Relaxed structures from a DFT study of an ordered monolayer of the thiol C12H10S (R-SH → RS* + ½ H2, R = biphenyl-4-yl) on bare Ru(0001)

They can include metastable forms, forms that only their symmetry keeps from distorting, and reference structures, such as a clean host or a free molecule. Many lattices were held, and may come from another functional. Learned potentials proposed many of the starting structures, and made any amorphous part.

A slab (24 C, 18 H, 28 Ru and 2 S atoms), relaxed in rev-vdW-DF2 with the first 14 atoms held:
72
Lattice="-9.4395 2.3357 0 0 -4.6713 0 0 0 36" pbc="T T F"
Ru -5.394 -3.114 1
Ru -2.697 -3.114 1
Ru 0 -3.114 1
Ru -6.742 -0.779 1
Ru -4.045 -0.779 1
Ru -1.349 -0.779 1
Ru -8.091 1.557 1
Ru -1.349 -3.893 3.126
Ru -8.091 -1.557 3.126
Ru -5.394 -1.557 3.126
Ru -2.697 -1.557 3.126
Ru 0 -1.557 3.126
Ru -6.742 0.779 3.126
Ru -4.045 0.779 3.126
Ru -2.693 -3.115 5.249
Ru -6.745 -0.779 5.248
Ru -5.392 -3.111 5.271
Ru 0.001 -3.122 5.276
Ru -4.045 -0.776 5.27
Ru -1.346 -0.779 5.275
Ru -8.09 1.556 5.271
Ru -2.696 -1.552 7.348
Ru -9.434 0.808 7.317
Ru -6.745 0.788 7.347
Ru -4.032 0.779 7.344
Ru -1.304 -3.928 7.378
Ru -8.125 -1.586 7.367
Ru -5.397 -1.561 7.351
S -2.667 -3.11 9.057
S -6.8 -0.768 9.057
H -8.544 -2.405 10.651
C -2.865 -3.121 10.822
H -4.284 -1.491 10.791
C -7.101 -0.808 10.807
H -1.491 -0.086 11.14
H -5.709 0.791 11.247
C -8.023 -1.721 11.329
C -3.754 -2.217 11.415
C -2.171 -4.043 11.612
C -6.422 0.071 11.658
C -8.254 -1.75 12.699
C -3.953 -2.253 12.789
C -2.384 -4.062 12.988
C -6.672 0.034 13.025
H -8.964 2.185 13.076
H -4.653 -1.532 13.213
C -3.282 -3.177 13.617
C -7.592 -0.878 13.588
H -1.854 -0.144 13.573
H -6.136 0.744 13.657
C -7.85 -0.919 15.05
H -9.251 2.093 14.983
C -3.526 -3.217 15.082
H -5.007 -1.619 15.104
H -2.144 -0.17 15.502
C -8.747 -1.845 15.614
H -6.481 0.695 15.568
C -4.452 -2.348 15.696
C -7.196 -0.041 15.937
C -2.852 0.546 15.921
C -8.994 -1.88 16.984
C -4.682 -2.38 17.069
C -7.441 -0.075 17.307
C -3.076 0.517 17.295
H -0.241 -0.292 17.383
H -5.406 -1.687 17.501
C -8.348 -0.991 17.843
C -3.99 -3.279 17.882
H -2.544 -0.212 17.911
H -6.919 0.631 17.956
H -8.544 -1.016 18.918
H -4.167 -3.303 18.96

A slab (24 C, 18 H, 28 Ru and 2 S atoms), relaxed in rev-vdW-DF2 with the first 14 atoms held:
72
Lattice="-5.394 -4.6713 0 1.3485 -7.007 0 0 0 36" pbc="T T F"
Ru -4.045 -10.121 1
Ru -2.697 -7.786 1
Ru 0 -7.786 1
Ru -4.045 -5.45 1
Ru -1.348 -5.45 1
Ru -2.697 -3.114 1
Ru 0 -3.114 1
Ru -4.045 -8.564 3.126
Ru -1.348 -8.564 3.126
Ru -2.697 -6.228 3.126
Ru 0 -6.228 3.126
Ru -4.045 -3.893 3.126
Ru -1.348 -3.893 3.126
Ru 0 -1.557 3.126
Ru -2.694 -7.79 5.242
Ru -2.692 -3.116 5.25
Ru -4.065 -10.113 5.263
Ru 0.004 -7.779 5.261
Ru -4.031 -5.46 5.284
Ru -1.362 -5.463 5.28
Ru 0.016 -3.098 5.26
Ru -1.304 -8.57 7.336
Ru 0.037 -6.251 7.331
Ru -4.102 -3.918 7.346
Ru -0.056 -1.541 7.326
Ru -4.099 -8.594 7.359
Ru -1.32 -3.878 7.359
Ru -2.692 -6.214 7.573
S -2.663 -7.997 9.053
S -2.716 -4.462 9.086
H -0.254 -8.318 10.568
C -2.368 -7.942 10.804
H -0.508 -4.871 10.852
C -2.641 -4.532 10.855
H -4.758 -4.163 11.115
C -1.067 -8.147 11.283
H -4.442 -7.569 11.294
C -1.396 -4.703 11.471
C -3.798 -4.32 11.618
C -3.436 -7.745 11.687
C -0.841 -8.146 12.655
C -1.313 -4.66 12.857
C -3.696 -4.287 13.006
H -1.177 -1.323 13.032
C -3.193 -7.755 13.056
H -0.344 -4.821 13.339
C -1.896 -7.952 13.566
H -4.591 -4.091 13.604
H -4.017 -7.562 13.749
C -2.457 -4.454 13.652
H 0.19 -6.824 14.881
C -1.66 -7.933 15.022
C -2.343 -4.42 15.123
H -0.492 -3.299 15.126
H -3.461 -9.031 15.516
H -4.169 -5.528 15.481
C -0.52 -7.31 15.557
C -1.241 -3.804 15.743
C -2.581 -8.514 15.911
C -3.316 -5.019 15.941
C -0.313 -7.255 16.934
C -1.113 -3.79 17.129
C -2.369 -8.47 17.287
H 0.566 -6.738 17.327
C -3.184 -5.012 17.328
H -0.257 -3.288 17.587
C -1.237 -7.836 17.804
H -3.938 -5.508 17.945
C -2.083 -4.398 17.928
H -3.086 -8.946 17.961
H -1.076 -7.795 18.884
H -1.982 -4.394 19.016

A slab (24 C, 18 H, 28 Ru and 2 S atoms), relaxed in rev-vdW-DF2 with the first 14 atoms held:
72
Lattice="-9.4395 2.3357 0 0 -4.6713 0 0 0 36" pbc="T T F"
Ru -5.394 -3.114 1
Ru -2.697 -3.114 1
Ru 0 -3.114 1
Ru -6.742 -0.779 1
Ru -4.045 -0.779 1
Ru -1.349 -0.779 1
Ru -8.091 1.557 1
Ru -1.349 -3.893 3.126
Ru -8.091 -1.557 3.126
Ru -5.394 -1.557 3.126
Ru -2.697 -1.557 3.126
Ru 0 -1.557 3.126
Ru -6.742 0.779 3.126
Ru -4.045 0.779 3.126
Ru -5.393 -3.12 5.255
Ru -2.698 -3.112 5.257
Ru -9.438 -0.784 5.251
Ru -6.749 -0.789 5.265
Ru -4.042 -0.783 5.27
Ru -1.356 -0.779 5.279
Ru -8.088 1.562 5.286
Ru -2.722 -1.56 7.326
Ru -6.739 0.812 7.345
Ru -1.394 -3.924 7.365
Ru -8.099 -1.571 7.359
Ru -0.01 -1.551 7.353
Ru -5.393 -1.538 7.352
Ru -4.035 0.771 7.356
S -0.047 -3.159 9.068
S -5.297 -0.06 9.148
H -3.409 -2.146 9.955
C -4.608 -0.515 10.731
C -9.223 -1.268 10.772
H -1.325 -0.449 10.77
C -3.715 -1.586 10.85
H -7.671 0.205 11.049
C -0.53 0.034 11.347
C -8.213 -0.631 11.499
H -5.672 1.05 11.786
C -5.001 0.19 11.873
C -3.256 -1.969 12.106
H -2.571 -2.819 12.156
C -0.201 -0.414 12.625
C -7.911 -1.078 12.78
H -0.743 -1.269 13.034
C -4.542 -0.21 13.124
C -3.682 -1.315 13.282
H -7.139 -0.562 13.35
C -8.581 -2.176 13.354
H -2.011 -3.419 13.943
H -4.882 0.36 13.99
H -6.096 -2.01 14.471
C -3.276 -1.78 14.63
C -8.128 1.924 14.642
C -2.412 -2.881 14.806
C -6.8 -2.585 15.077
H -0.581 -1.334 15.139
C -8.984 1.147 15.441
H -4.436 -0.302 15.72
C -3.747 -1.142 15.794
C -2.037 -3.308 16.078
H -1.354 -4.152 16.177
C -6.353 1.492 16.257
H -5.319 -3.033 16.572
C -8.535 0.548 16.617
C -7.215 0.715 17.032
C -3.367 -1.566 17.065
C -2.508 -2.654 17.218
H -9.223 -0.059 17.208
H -3.754 -1.038 17.942
H -6.857 0.236 17.947
H -2.209 -2.992 18.213

A slab (24 C, 18 H, 32 Ru and 2 S atoms), relaxed in rev-vdW-DF2 with the first 16 atoms held:
76
Lattice="0 9.3427 0 -5.394 0 0 0 0 36" pbc="T T F"
Ru -2.697 1.557 1
Ru 0 1.557 1
Ru -4.045 3.893 1
Ru -1.349 3.893 1
Ru -2.697 6.228 1
Ru 0 6.228 1
Ru -4.045 8.564 1
Ru -1.349 8.564 1
Ru -4.045 0.779 3.126
Ru -1.349 0.779 3.126
Ru -2.697 3.114 3.126
Ru 0 3.114 3.126
Ru -4.045 5.45 3.126
Ru -1.349 5.45 3.126
Ru -2.697 7.786 3.126
Ru 0 7.786 3.126
Ru -2.696 1.556 5.276
Ru -0.004 1.554 5.276
Ru -4.046 3.879 5.253
Ru -1.35 3.884 5.256
Ru -5.391 6.224 5.277
Ru -2.699 6.227 5.276
Ru -4.045 8.556 5.255
Ru -1.349 8.55 5.252
Ru -4.047 0.771 7.303
Ru -1.348 5.442 7.303
Ru -1.35 0.802 7.358
Ru -2.673 3.098 7.365
Ru -0.021 3.101 7.365
Ru -4.045 5.472 7.359
Ru -5.372 7.771 7.364
Ru -2.724 7.769 7.363
S -4.053 3.83 9.086
S -1.344 8.501 9.077
H -0.319 1.831 10.302
H -5.085 6.533 10.357
C -4.109 3.206 10.76
C -1.334 7.883 10.751
C -5.02 2.19 11.07
C -0.418 6.884 11.098
H -2.974 9.138 11.417
H -2.518 4.487 11.495
C -3.224 3.684 11.734
C -2.263 8.351 11.688
C -5.011 1.626 12.341
C -0.465 6.327 12.372
H -0.313 0.808 12.538
H -5.155 5.524 12.598
C -3.24 3.121 13.009
C -2.287 7.792 12.964
C -4.119 2.066 13.341
C -1.403 6.754 13.335
H -3.018 8.181 13.677
H -2.546 3.521 13.752
H -0.555 0.305 14.411
H -5.029 4.954 14.45
C -4.096 1.42 14.677
C -1.467 6.115 14.673
C -5.106 0.517 15.072
C -0.486 5.192 15.092
H -2.235 2.34 15.332
H -3.32 7.079 15.289
C -3.052 1.664 15.592
C -2.523 6.386 15.565
C -0.561 4.565 16.336
C -5.069 9.226 16.313
H -5.178 3.85 16.621
H -0.473 8.526 16.579
C -3.023 1.042 16.839
C -2.592 5.769 16.814
C -4.028 0.144 17.207
C -1.615 4.852 17.207
H -2.194 1.25 17.52
H -3.431 5.999 17.476
H -1.677 4.362 18.182
H -3.997 8.991 18.181

A slab (24 C, 18 H, 32 Ru and 2 S atoms), relaxed in rev-vdW-DF2 with the first 16 atoms held:
76
Lattice="-10.788 0 0 0 -4.6713 0 0 0 36" pbc="T T F"
Ru -8.091 -3.114 1
Ru -5.394 -3.114 1
Ru -2.697 -3.114 1
Ru 0 -3.114 1
Ru -9.44 -0.779 1
Ru -6.742 -0.779 1
Ru -4.045 -0.779 1
Ru -1.348 -0.779 1
Ru -9.44 -3.893 3.126
Ru -6.742 -3.893 3.126
Ru -4.045 -3.893 3.126
Ru -1.348 -3.893 3.126
Ru -8.091 -1.557 3.126
Ru -5.394 -1.557 3.126
Ru -2.697 -1.557 3.126
Ru 0 -1.557 3.126
Ru -8.086 -3.12 5.242
Ru -1.353 -0.785 5.242
Ru -5.393 -3.124 5.269
Ru -2.7 -3.12 5.265
Ru 0 -3.113 5.27
Ru -9.44 -0.779 5.27
Ru -6.74 -0.785 5.265
Ru -4.047 -0.789 5.269
Ru -4.075 -3.896 7.321
Ru -1.358 -3.916 7.325
Ru -8.083 -1.58 7.326
Ru -5.366 -1.56 7.32
Ru -9.437 -3.904 7.352
Ru -6.692 -3.925 7.371
Ru -2.75 -1.589 7.372
Ru -0.005 -1.567 7.352
S -8.023 -3.096 9.073
S -1.427 -0.756 9.075
H -10.777 -3.42 10.503
H -9.492 -1.085 10.466
C -7.9 -2.518 10.756
C -1.588 -0.182 10.756
C -0.727 -3.84 11.194
C -8.77 -1.504 11.174
H -6.271 -3.838 11.298
H -3.228 -1.503 11.261
C -6.94 -3.04 11.632
C -2.565 -0.706 11.611
C -0.855 -3.345 12.486
C -8.672 -1.01 12.468
H -0.209 -2.518 12.789
H -9.326 -0.184 12.757
C -6.858 -2.534 12.929
C -2.677 -0.2 12.905
C -1.832 -3.844 13.371
C -7.714 -1.507 13.375
H -6.127 -2.971 13.614
H -3.422 -0.639 13.575
C -1.98 -3.262 14.723
C -7.596 -0.926 14.729
H -9.64 -0.193 14.814
H -10.726 -2.532 14.85
H -4.059 -3.836 14.967
H -5.521 -1.496 15.012
C -0.911 -2.587 15.345
C -8.677 -0.25 15.329
C -3.201 -3.331 15.419
C -6.388 -0.994 15.448
C -8.549 -4.324 16.583
C -1.062 -1.992 16.597
C -3.35 -2.745 16.675
C -6.264 -0.407 16.707
H -9.403 -3.797 17.016
H -0.216 -1.465 17.046
H -4.315 -2.809 17.185
H -5.309 -0.471 17.235
C -7.341 -4.398 17.28
C -2.284 -2.065 17.269
H -2.404 -1.592 18.246
H -7.238 -3.923 18.258

A slab (24 C, 18 H, 32 Ru and 2 S atoms), relaxed in rev-vdW-DF2 with the first 16 atoms held:
76
Lattice="-6.7425 -2.3357 0 1.3485 -7.007 0 0 0 36" pbc="T T F"
Ru -5.394 -7.786 1
Ru -2.697 -7.786 1
Ru -4.045 -5.45 1
Ru -1.349 -5.45 1
Ru -5.394 -3.114 1
Ru -2.697 -3.114 1
Ru 0 -3.114 1
Ru -1.349 -0.779 1
Ru -4.045 -8.564 3.126
Ru -5.394 -6.228 3.126
Ru -2.697 -6.228 3.126
Ru 0 -6.228 3.126
Ru -4.046 -3.893 3.126
Ru -1.349 -3.893 3.126
Ru -2.697 -1.557 3.126
Ru 0 -1.557 3.126
Ru -1.342 -5.44 5.248
Ru -1.35 -0.771 5.248
Ru -5.402 -7.788 5.269
Ru -2.69 -7.785 5.268
Ru -4.051 -5.446 5.264
Ru -5.391 -3.121 5.27
Ru -2.703 -3.117 5.272
Ru -0.013 -3.11 5.253
Ru -2.731 -6.199 7.345
Ru -4.029 -3.873 7.335
Ru -1.358 -3.927 7.322
Ru -4.015 -8.582 7.36
Ru -5.41 -6.199 7.373
Ru -0.028 -6.193 7.364
Ru -2.711 -1.598 7.372
Ru 0.033 -1.574 7.357
S -1.301 -0.763 9.042
S -4.054 -6.942 9.127
H -3.488 -4.269 10.161
C -3.66 -6.345 10.765
H 0.265 -2.447 10.79
C -0.937 -0.646 10.78
H -0.698 -5.809 11.01
C -3.422 -4.982 10.992
C -0.118 -1.61 11.382
C -0.079 -6.563 11.506
H -3.752 -8.327 11.631
C -3.576 -7.263 11.818
C -3.091 -4.547 12.271
H -2.915 -3.478 12.432
C 0.22 -1.464 12.726
C 0.262 -6.437 12.849
C -3.246 -6.812 13.094
H -5.872 -4.543 13.199
C -2.994 -5.451 13.349
H -0.083 -5.568 13.415
C -0.255 -0.373 13.479
H -3.148 -7.541 13.903
H -1.334 -3.385 13.995
H -4.521 -3.047 14.516
C -2.589 -5.008 14.701
C -1.707 -3.923 14.871
C -6.585 -2.512 14.885
C -5.249 -2.726 15.265
H -0.455 -6.589 15.589
H -3.75 -6.51 15.756
C 0.593 -6.745 15.859
C -3.039 -5.684 15.851
C -1.268 -3.543 16.14
H -0.57 -2.708 16.244
C -4.832 -2.496 16.576
H -3.785 -2.645 16.841
C -2.604 -5.301 17.12
C 1.006 -6.537 17.175
C -1.711 -4.236 17.27
C -5.751 -2.07 17.537
H 0.277 -6.21 17.919
H -2.973 -5.838 17.997
H -1.367 -3.94 18.264
H -5.429 -1.898 18.567

A slab (12 C, 9 H, 20 Ru and 1 S atoms), relaxed in rev-vdW-DF2 with the first 10 atoms held:
42
Lattice="-6.7425 -2.3357 0 0 -4.6713 0 0 0 36" pbc="T T F"
Ru -4.045 -5.45 1
Ru -5.394 -3.114 1
Ru -2.697 -3.114 1
Ru 0 -3.114 1
Ru -1.349 -0.779 1
Ru -5.394 -6.228 3.126
Ru -4.045 -3.893 3.126
Ru -1.349 -3.893 3.126
Ru -2.697 -1.557 3.126
Ru 0 -1.557 3.126
Ru -4.046 -5.459 5.267
Ru -6.734 -5.448 5.281
Ru -5.39 -3.109 5.256
Ru -2.696 -3.132 5.26
Ru -1.342 -0.788 5.27
Ru -5.412 -6.25 7.336
Ru -6.721 -3.904 7.329
Ru -1.314 -3.88 7.346
Ru -4.046 -3.91 7.378
Ru -2.668 -1.555 7.359
S -3.259 -5.058 9.28
H -0.362 -1.043 9.774
C -1.923 -4.258 10.186
C -0.638 -4.807 10.329
H -3.295 -2.752 10.896
C -2.291 -3.171 10.994
C -6.483 -6.601 11.252
H -5.508 -2.409 11.374
C -1.398 -2.647 11.915
H -4.117 -5.512 12.018
C -0.102 -3.183 12.073
H -1.71 -1.793 12.52
C -4.525 -5.043 12.917
C -5.919 -4.955 13.079
H -2.577 -4.552 13.702
C -3.657 -4.492 13.86
C -6.41 -4.296 14.223
H -0.745 -1.898 14.394
C -4.16 -3.829 14.981
C -5.543 -3.733 15.157
H -3.48 -3.382 15.71
H -5.949 -3.217 16.03

A slab (12 C, 9 H, 20 Ru and 1 S atoms), relaxed in rev-vdW-DF2 with the first 10 atoms held:
42
Lattice="-6.7425 -2.3357 0 0 -4.6713 0 0 0 36" pbc="T T F"
Ru -4.045 -5.45 1
Ru -5.394 -3.114 1
Ru -2.697 -3.114 1
Ru 0 -3.114 1
Ru -1.349 -0.779 1
Ru -5.394 -6.228 3.126
Ru -4.045 -3.893 3.126
Ru -1.349 -3.893 3.126
Ru -2.697 -1.557 3.126
Ru 0 -1.557 3.126
Ru -6.741 -5.463 5.265
Ru -4.045 -5.458 5.259
Ru -5.394 -3.125 5.259
Ru -2.695 -3.111 5.268
Ru -1.351 -0.786 5.276
Ru -1.321 -3.902 7.322
Ru -0.032 -1.552 7.32
Ru -5.408 -6.237 7.389
Ru -4.033 -3.931 7.355
Ru -2.676 -1.586 7.365
S -4.69 -5.051 9.294
H -1.789 -4.41 9.755
C -3.344 -1.2 10.167
C -2.057 -5.323 10.304
H -4.711 -2.707 10.885
C -3.705 -2.29 10.977
C -1.154 -1.194 11.223
H -0.179 -0.714 11.342
C -2.809 -2.812 11.895
H -5.528 -4.632 11.988
C -1.513 -2.274 12.047
H -3.118 -3.665 12.503
C -5.937 -5.085 12.896
C -0.589 -2.828 13.059
H -3.991 -5.571 13.688
C -5.071 -5.623 13.848
C -1.083 -3.465 14.215
H -2.161 -3.519 14.387
C -5.577 -6.262 14.981
C -0.217 -4.013 15.16
H -4.898 -2.025 15.718
H -0.625 -4.509 16.043

A slab (12 C, 9 H, 20 Ru and 1 S atoms), relaxed in rev-vdW-DF2 with the first 10 atoms held:
42
Lattice="-6.7425 -2.3357 0 0 -4.6713 0 0 0 36" pbc="T T F"
Ru -4.045 -5.45 1
Ru -5.394 -3.114 1
Ru -2.697 -3.114 1
Ru 0 -3.114 1
Ru -1.349 -0.779 1
Ru -5.394 -6.228 3.126
Ru -4.045 -3.893 3.126
Ru -1.349 -3.893 3.126
Ru -2.697 -1.557 3.126
Ru 0 -1.557 3.126
Ru -4.046 -5.461 5.264
Ru -5.397 -3.116 5.28
Ru -2.694 -3.124 5.255
Ru -0.002 -3.109 5.267
Ru -1.348 -0.785 5.267
Ru -5.385 -6.227 7.32
Ru -4.081 -3.879 7.317
Ru -6.715 -3.918 7.361
Ru -1.341 -3.934 7.372
Ru -2.728 -1.544 7.375
S -2.281 -4.922 9.299
H -6.068 -2.654 9.601
C -6.511 -3.438 10.231
C -1.16 -1.25 10.28
H -4.606 -4.085 10.96
C -5.688 -4.209 11.057
H -2.802 -2.28 11.24
C -1.716 -2.166 11.185
C -6.227 -5.097 12.001
C -0.892 -2.888 12.037
H -3.645 -4.52 12.697
H -1.362 -3.546 12.772
C -5.377 -5.791 12.996
C -4.065 -5.357 13.259
H -0.125 -0.258 13.563
C -5.877 -2.185 13.772
C -3.298 -1.269 14.267
H -2.286 -0.901 14.457
C -5.118 -2.758 14.79
C -3.824 -2.298 15.05
H -5.531 -3.586 15.371
H -3.228 -2.747 15.848
